Relaxed structures from a DFT study of Si on Mo's site in Mo (Im-3m)

They can include metastable forms and reference structures, such as a clean host or a free molecule. Learned potentials proposed many of the starting structures, and made any amorphous part.

A periodic cell (Mo215Si), relaxed in r2SCAN:
216
Lattice="-9.4532 9.4532 9.4532 9.4532 -9.4532 9.4532 9.4532 9.4532 -9.4532" pbc="T T T"
Mo 7.873 7.873 -7.873
Mo 6.305 6.305 -6.305
Mo 9.453 6.3 -6.3
Mo 6.3 9.453 -6.3
Mo 4.727 4.727 -4.727
Mo 7.879 4.73 -4.73
Mo 11.028 4.73 -4.73
Mo 4.73 7.879 -4.73
Mo 7.879 7.879 -4.728
Mo 4.73 11.028 -4.73
Mo 9.453 3.15 -3.15
Mo 6.304 6.304 -3.155
Mo 9.453 6.303 -3.152
Mo 3.15 9.453 -3.15
Mo 6.303 9.453 -3.152
Mo 3.149 3.149 -3.149
Mo 6.298 3.15 -3.15
Mo 12.609 3.15 -3.15
Mo 3.15 6.298 -3.15
Mo 3.15 12.609 -3.15
Mo 1.58 1.58 -1.58
Mo 4.726 1.575 -1.575
Mo 7.876 1.575 -1.575
Mo 11.03 1.575 -1.575
Mo 14.181 1.575 -1.575
Mo 1.575 4.726 -1.575
Mo 4.723 4.723 -1.574
Mo 7.877 4.727 -1.576
Mo 11.029 4.727 -1.576
Mo 1.575 7.876 -1.575
Mo 4.727 7.877 -1.576
Mo 7.878 7.878 -1.577
Mo 1.575 11.03 -1.575
Mo 4.727 11.029 -1.576
Mo 1.575 14.181 -1.575
Si 0 0 0
Mo 3.109 0 0
Mo 6.284 0 0
Mo 9.453 0 0
Mo 12.622 0 0
Mo 15.797 0 0
Mo 0 3.109 0
Mo 3.153 3.153 0
Mo 6.301 3.15 0
Mo 9.453 3.151 0
Mo 12.605 3.15 0
Mo 0 6.284 0
Mo 3.15 6.301 0
Mo 6.303 6.303 0
Mo 9.453 6.302 0
Mo 0 9.453 0
Mo 3.151 9.453 0
Mo 6.302 9.453 0
Mo 0 12.622 0
Mo 3.15 12.605 0
Mo 0 15.797 0
Mo 1.58 -1.58 1.58
Mo 4.726 -1.575 1.575
Mo 7.876 -1.575 1.575
Mo 11.03 -1.575 1.575
Mo 14.181 -1.575 1.575
Mo -1.58 1.58 1.58
Mo 1.58 1.58 1.58
Mo 4.726 1.575 1.575
Mo 7.876 1.575 1.575
Mo 11.03 1.575 1.575
Mo 14.181 1.575 1.575
Mo -1.575 4.726 1.575
Mo 1.575 4.726 1.575
Mo 4.723 4.723 1.574
Mo 7.877 4.727 1.576
Mo 11.029 4.727 1.576
Mo -1.575 7.876 1.575
Mo 1.575 7.876 1.575
Mo 4.727 7.877 1.576
Mo 7.878 7.878 1.577
Mo -1.575 11.03 1.575
Mo 1.575 11.03 1.575
Mo 4.727 11.029 1.576
Mo -1.575 14.181 1.575
Mo 1.575 14.181 1.575
Mo 3.149 -3.149 3.149
Mo 6.298 -3.15 3.15
Mo 12.609 -3.15 3.15
Mo 0 0 3.109
Mo -3.149 3.149 3.149
Mo 3.149 3.149 3.149
Mo 6.298 3.15 3.15
Mo 12.609 3.15 3.15
Mo -3.15 6.298 3.15
Mo 3.15 6.298 3.15
Mo -3.15 12.609 3.15
Mo 3.15 12.609 3.15
Mo 9.453 -3.15 3.15
Mo 3.153 0 3.153
Mo 6.301 0 3.15
Mo 9.453 0 3.151
Mo 12.605 0 3.15
Mo 0 3.153 3.153
Mo 9.453 3.15 3.15
Mo 0 6.301 3.15
Mo 6.304 6.304 3.155
Mo 9.453 6.303 3.152
Mo -3.15 9.453 3.15
Mo 0 9.453 3.151
Mo 3.15 9.453 3.15
Mo 6.303 9.453 3.152
Mo 0 12.605 3.15
Mo 4.727 -4.727 4.727
Mo 7.879 -4.73 4.73
Mo 11.028 -4.73 4.73
Mo 1.575 -1.575 4.726
Mo 4.723 -1.574 4.723
Mo 7.877 -1.576 4.727
Mo 11.029 -1.576 4.727
Mo -1.575 1.575 4.726
Mo 1.575 1.575 4.726
Mo 4.723 1.574 4.723
Mo 7.877 1.576 4.727
Mo 11.029 1.576 4.727
Mo -4.727 4.727 4.727
Mo -1.574 4.723 4.723
Mo 1.574 4.723 4.723
Mo 4.727 4.727 4.727
Mo 7.879 4.73 4.73
Mo 11.028 4.73 4.73
Mo -4.73 7.879 4.73
Mo -1.576 7.877 4.727
Mo 1.576 7.877 4.727
Mo 4.73 7.879 4.73
Mo 7.879 7.879 4.728
Mo -4.73 11.028 4.73
Mo -1.576 11.029 4.727
Mo 1.576 11.029 4.727
Mo 4.73 11.028 4.73
Mo 6.305 -6.305 6.305
Mo 9.453 -6.3 6.3
Mo 6.304 -3.155 6.304
Mo 9.453 -3.152 6.303
Mo 3.15 -3.15 6.298
Mo 0 0 6.284
Mo 3.15 0 6.301
Mo 6.303 0 6.303
Mo 9.453 0 6.302
Mo -3.15 3.15 6.298
Mo 3.15 3.15 6.298
Mo 0 3.15 6.301
Mo 6.304 3.155 6.304
Mo 9.453 3.152 6.303
Mo -6.305 6.305 6.305
Mo -3.155 6.304 6.304
Mo 0 6.303 6.303
Mo 3.155 6.304 6.304
Mo 6.305 6.305 6.305
Mo 9.453 6.3 6.3
Mo -6.3 9.453 6.3
Mo -3.152 9.453 6.303
Mo 0 9.453 6.302
Mo 3.152 9.453 6.303
Mo 6.3 9.453 6.3
Mo 7.873 -7.873 7.873
Mo 4.73 -4.73 7.879
Mo 7.879 -4.728 7.879
Mo 1.575 -1.575 7.876
Mo 4.727 -1.576 7.877
Mo 7.878 -1.577 7.878
Mo -1.575 1.575 7.876
Mo 1.575 1.575 7.876
Mo 4.727 1.576 7.877
Mo 7.878 1.577 7.878
Mo -4.73 4.73 7.879
Mo -1.576 4.727 7.877
Mo 1.576 4.727 7.877
Mo 4.73 4.73 7.879
Mo 7.879 4.728 7.879
Mo -7.873 7.873 7.873
Mo -4.728 7.879 7.879
Mo -1.577 7.878 7.878
Mo 1.577 7.878 7.878
Mo 4.728 7.879 7.879
Mo 7.873 7.873 7.873
Mo 6.3 -6.3 9.453
Mo 3.15 -3.15 9.453
Mo 6.303 -3.152 9.453
Mo 0 0 9.453
Mo 3.151 0 9.453
Mo 6.302 0 9.453
Mo -3.15 3.15 9.453
Mo 0 3.151 9.453
Mo 3.15 3.15 9.453
Mo 6.303 3.152 9.453
Mo -6.3 6.3 9.453
Mo -3.152 6.303 9.453
Mo 0 6.302 9.453
Mo 3.152 6.303 9.453
Mo 6.3 6.3 9.453
Mo 4.73 -4.73 11.028
Mo 1.575 -1.575 11.03
Mo 4.727 -1.576 11.029
Mo -1.575 1.575 11.03
Mo 1.575 1.575 11.03
Mo 4.727 1.576 11.029
Mo -4.73 4.73 11.028
Mo -1.576 4.727 11.029
Mo 1.576 4.727 11.029
Mo 4.73 4.73 11.028
Mo 3.15 -3.15 12.609
Mo 0 0 12.622
Mo 3.15 0 12.605
Mo -3.15 3.15 12.609
Mo 3.15 3.15 12.609
Mo 0 3.15 12.605
Mo 1.575 -1.575 14.181
Mo -1.575 1.575 14.181
Mo 1.575 1.575 14.181
Mo 0 0 15.797
